Relaxed structures from a DFT study of interstitial F in amorphous Ga2O3

They can include metastable forms and reference structures, such as a clean host or a free molecule. Learned potentials proposed many of the starting structures, and made any amorphous part.

A periodic cell (FGa72O108, charge -1), relaxed in r2SCAN:
181
Lattice="12.8654 0 0 0 12.8654 0 0 0 12.8654" pbc="T T T"
O 7.581 4.761 0.027
O 4.979 11.207 0.144
O 12.795 12.08 0.085
Ga 10.698 6.214 0.174
O 6.45 7.134 0.279
Ga 5.85 4.252 0.388
O 12.114 9.332 0.446
O 3.375 0.951 0.515
Ga 6.804 11.156 0.458
O 1.759 6.268 0.584
Ga 7.011 1.337 0.726
Ga 11.214 11.24 0.825
Ga 1.907 2.041 1
Ga 7.935 6.458 1.007
Ga 2.163 8.009 1.008
O 2.565 3.829 1.073
O 9.73 10.035 1.092
Ga 5.257 8.156 1.181
Ga 4.32 12.446 1.349
O 12.775 4.131 1.43
O 8.321 2.385 1.479
Ga 11.424 1.439 1.695
O 10.474 12.739 1.759
O 5.846 0.543 1.973
O 0.392 1.44 2.01
O 10.998 6.256 1.965
O 3.677 7.724 1.994
Ga 1.465 5.175 2.063
O 6.005 9.485 2.147
O 5.46 4.049 2.198
O 7.589 11.425 2.166
Ga 12.204 9.011 2.298
O 1.085 8.389 2.54
Ga 8.489 9.852 2.507
O 10.672 2.844 2.625
O 8.339 5.549 2.556
O 8.357 8.034 2.618
O 12.149 10.836 2.657
Ga 11.588 4.602 2.811
O 3.756 11.527 2.823
O 2.683 2.205 3.01
Ga 3.796 3.694 2.976
O 5.866 6.681 3.056
O 3.013 5.364 3.243
Ga 6.769 4.884 3.337
Ga 8.973 2.463 3.446
Ga 9.94 6.839 3.427
Ga 9.846 12.322 3.479
Ga 6.754 12.706 3.478
O 0.334 5.392 3.566
O 8.47 0.639 3.748
Ga 1.068 1.73 3.714
Ga 4.117 6.887 3.663
O 11.155 8.354 3.685
Ga 5.298 9.86 3.787
O 7.372 3.225 3.962
O 9.4 10.602 3.973
Ga 1.973 8.885 4.093
O 10.557 5.19 4.23
Ga 7.312 7.374 4.171
Ga 2.744 11.921 4.239
O 1.203 0.044 4.344
O 3.825 8.838 4.315
Ga 12.708 11.547 4.293
O 11.34 0.101 4.382
O 1.52 10.541 4.63
O 6.053 11.336 4.583
O 5.789 0.859 4.846
O 4.492 3.587 4.782
O 12.821 2.559 4.895
O 6.435 8.777 4.946
O 9.068 7.491 4.982
Ga 6.075 2.59 5.125
O 6.96 5.704 5.062
Ga 10.384 9.441 5.071
O 9.948 2.686 5.198
Ga 0.622 6.119 5.248
O 1.695 7.604 5.365
O 4.113 6.501 5.538
Ga 11.335 1.536 5.563
O 11.852 10.514 5.631
Ga 10.53 4.406 5.872
Ga 3.65 4.772 5.948
O 3.583 12.112 5.875
O 1.748 4.7 5.965
Ga 5.459 12.317 6.114
O 12.035 6.352 6.33
Ga 0.67 3.317 6.485
Ga 7.523 4.952 6.623
Ga 3.229 7.743 6.649
O 6.706 3.285 6.65
O 9.3 5.349 6.844
Ga 6.427 8.844 6.754
O 9.731 9.161 6.757
Ga 9.293 7.276 6.882
O 1.496 1.833 7.149
O 11.801 3.66 7.05
O 2.941 9.528 7.246
Ga 2.498 11.338 7.171
O 8.911 11.999 7.224
O 11.561 0.78 7.266
Ga 12.389 10.447 7.397
O 5.997 10.494 7.421
O 7.521 7.564 7.471
O 6.257 0.104 7.614
O 0.791 11.812 7.64
F 9.067 2.147 7.702
O 4.178 4.588 7.684
O 4.986 8.082 7.777
O 0.201 8.762 7.808
Ga 9.846 0.443 7.965
O 2.379 6.917 8.127
Ga 12.115 7.063 8.055
O 4.634 2.063 8.323
Ga 2.874 2.337 8.313
Ga 5.775 3.579 8.263
O 6.8 5.175 8.313
Ga 7.467 11.583 8.255
Ga 0.249 0.813 8.513
O 10.349 7.505 8.506
O 3.639 11.678 8.587
Ga 9.816 9.303 8.711
Ga 4.371 9.843 8.669
O 11.056 10.713 8.694
Ga 6.148 6.825 8.762
O 2.111 3.851 9.038
Ga 11.581 3.862 8.954
Ga 1.66 8.447 9.029
Ga 3.136 5.483 9.148
O 12.436 5.523 9.094
O 8.152 9.964 9.193
Ga 6.008 0.922 9.295
O 6.902 2.571 9.448
O 2.056 1.094 9.545
O 12.69 2.449 9.468
O 9.757 0.851 9.745
Ga 8.789 2.567 9.71
O 9.966 3.92 9.695
O 4.762 6.109 9.871
O 3.02 9.236 9.918
O 7.341 12.533 9.915
O 0.357 7.761 10.139
Ga 3.178 12.592 10.09
O 12.474 12.785 10.127
O 5.298 10.227 10.291
O 6.718 7.637 10.368
Ga 11.398 11.264 10.43
Ga 6.935 9.461 10.5
Ga 1.392 2.892 10.561
O 4.689 0.643 10.667
Ga 0.384 5.975 10.739
O 2.261 5.87 10.822
O 10.383 9.172 10.911
O 0.006 10.213 10.888
Ga 8.746 0.135 11.199
O 3.157 3.23 11.392
O 0.316 4.227 11.443
Ga 5.343 6.879 11.506
Ga 12.118 8.577 11.471
O 2.671 11.542 11.474
O 8.559 2.102 11.59
Ga 3.813 9.945 11.608
Ga 12.5 0.685 11.792
O 10.276 11.879 11.779
Ga 4.23 1.867 11.951
O 12.046 6.768 12.016
O 1.06 1.805 12.148
O 7.591 9.837 12.202
Ga 1.105 10.832 12.217
Ga 2.842 4.936 12.334
O 4.465 8.344 12.305
Ga 9.305 9.124 12.408
O 4.637 5.378 12.504
O 7.546 12.731 12.643
O 11.353 1.848 12.728
O 5.793 2.48 12.699
Ga 12.058 3.578 12.684
O 10.39 4.412 12.742
Ga 8.851 3.391 12.847
O 9.235 7.29 12.819
O 2.196 9.513 12.863

A periodic cell (FGa72O108, charge -1), relaxed in HSE06:
181
Lattice="12.8654 0 0 0 12.8654 0 0 0 12.8654" pbc="T T T"
O 2.201 9.521 0.009
O 7.572 4.782 0.074
O 4.992 11.218 0.137
O 12.794 12.071 0.086
Ga 10.668 6.214 0.177
O 6.426 7.14 0.295
Ga 5.845 4.261 0.409
Ga 6.815 11.177 0.435
O 3.374 0.958 0.506
O 12.141 9.311 0.492
O 1.753 6.276 0.585
Ga 7.008 1.345 0.713
Ga 11.292 11.208 0.914
Ga 1.899 2.043 0.972
Ga 7.918 6.508 1.039
Ga 2.161 8.015 1.015
O 2.544 3.83 1.067
O 9.761 10.059 1.093
Ga 5.236 8.185 1.172
Ga 4.318 12.45 1.337
O 12.761 4.133 1.417
O 8.314 2.385 1.473
Ga 11.431 1.446 1.682
O 10.525 12.726 1.789
O 5.855 0.532 1.955
O 0.397 1.452 2
O 10.98 6.243 1.967
O 3.676 7.707 1.984
Ga 1.461 5.174 2.051
O 5.455 4.053 2.216
O 5.974 9.492 2.155
O 7.586 11.41 2.151
Ga 12.223 8.968 2.332
Ga 8.518 9.864 2.496
O 10.67 2.834 2.619
O 8.33 5.591 2.583
O 8.338 8.059 2.615
O 1.103 8.377 2.568
O 12.176 10.798 2.691
Ga 11.591 4.598 2.804
O 3.729 11.561 2.805
O 2.681 2.216 3.009
Ga 3.791 3.695 2.992
O 5.864 6.677 3.069
O 3.009 5.363 3.235
Ga 6.767 4.893 3.348
Ga 8.973 2.452 3.431
Ga 9.926 6.803 3.433
Ga 9.859 12.328 3.493
Ga 6.757 12.695 3.456
O 0.338 5.387 3.554
O 8.473 0.63 3.726
Ga 1.075 1.723 3.701
Ga 4.115 6.882 3.657
O 11.136 8.335 3.687
Ga 5.317 9.841 3.806
O 7.388 3.237 3.96
O 9.421 10.606 3.963
Ga 1.99 8.886 4.115
O 10.568 5.163 4.23
Ga 7.305 7.374 4.168
Ga 2.744 11.93 4.233
O 1.198 0.037 4.326
O 3.835 8.827 4.296
Ga 12.723 11.526 4.324
O 11.344 0.055 4.427
O 1.541 10.543 4.642
O 6.035 11.348 4.577
O 5.807 0.876 4.817
O 4.486 3.586 4.79
O 12.831 2.536 4.895
O 9.053 7.454 4.968
O 6.447 8.777 4.964
Ga 6.079 2.605 5.109
O 6.938 5.705 5.072
Ga 10.398 9.443 5.06
O 9.962 2.652 5.182
Ga 0.639 6.114 5.232
O 1.698 7.607 5.381
O 4.092 6.499 5.535
Ga 11.353 1.516 5.561
O 11.886 10.46 5.651
Ga 10.505 4.364 5.861
O 3.58 12.139 5.866
O 1.746 4.69 5.959
Ga 3.647 4.773 5.954
Ga 5.447 12.365 6.08
O 12.052 6.372 6.298
Ga 0.666 3.312 6.477
O 6.691 3.291 6.64
Ga 7.508 4.956 6.626
Ga 3.234 7.737 6.67
O 9.662 9.166 6.703
O 9.29 5.333 6.821
Ga 6.433 8.824 6.77
Ga 9.277 7.26 6.857
O 11.808 3.691 7.044
O 1.483 1.837 7.158
O 2.996 9.536 7.215
Ga 2.521 11.332 7.167
O 11.554 0.794 7.274
O 8.917 12 7.261
Ga 12.433 10.418 7.419
O 7.525 7.545 7.481
O 6.016 10.458 7.461
O 6.242 0.085 7.596
O 0.81 11.793 7.626
F 9.055 2.167 7.662
O 4.172 4.587 7.687
O 4.995 8.057 7.782
O 0.224 8.733 7.873
Ga 9.828 0.479 7.959
Ga 12.111 7.058 8.006
Ga 5.761 3.574 8.248
O 2.395 6.913 8.151
O 4.622 2.057 8.302
Ga 2.862 2.319 8.32
O 6.785 5.168 8.311
Ga 7.455 11.578 8.257
O 10.356 7.537 8.445
Ga 0.233 0.82 8.523
Ga 9.796 9.329 8.617
O 3.648 11.678 8.585
Ga 4.399 9.849 8.658
O 11.079 10.677 8.683
Ga 6.141 6.812 8.777
O 2.124 3.835 9.049
Ga 11.589 3.891 8.95
O 12.434 5.568 9.1
Ga 1.679 8.41 9.088
Ga 3.14 5.467 9.161
O 8.167 9.963 9.204
Ga 6.003 0.925 9.274
O 6.891 2.574 9.427
O 2.043 1.079 9.541
O 12.688 2.466 9.453
O 9.721 0.91 9.723
Ga 8.775 2.604 9.707
O 9.962 3.945 9.66
O 4.76 6.1 9.887
O 3.043 9.254 9.901
O 7.331 12.545 9.898
Ga 3.18 12.592 10.082
O 12.44 12.783 10.114
O 0.445 7.781 10.272
O 5.316 10.214 10.292
O 6.713 7.629 10.376
Ga 11.373 11.231 10.433
Ga 6.951 9.447 10.503
O 4.68 0.664 10.648
Ga 1.376 2.894 10.565
O 2.253 5.829 10.828
Ga 0.376 5.982 10.763
O 0 10.228 10.915
O 10.419 9.193 10.953
Ga 8.745 0.156 11.174
O 3.137 3.217 11.41
O 0.275 4.221 11.423
Ga 5.339 6.878 11.516
Ga 12.135 8.583 11.516
O 2.685 11.538 11.465
O 8.542 2.138 11.583
Ga 3.826 9.947 11.591
O 10.249 11.92 11.723
Ga 12.466 0.667 11.783
Ga 4.233 1.871 11.947
O 12.009 6.761 12.018
O 1.034 1.791 12.134
O 7.604 9.842 12.203
Ga 1.124 10.839 12.212
Ga 2.846 4.929 12.341
O 4.46 8.349 12.296
Ga 9.324 9.148 12.416
O 4.636 5.371 12.506
O 7.547 12.751 12.625
O 11.347 1.849 12.725
O 5.785 2.493 12.709
Ga 12.034 3.583 12.677
O 10.37 4.414 12.742
O 9.223 7.315 12.845
Ga 8.828 3.41 12.85
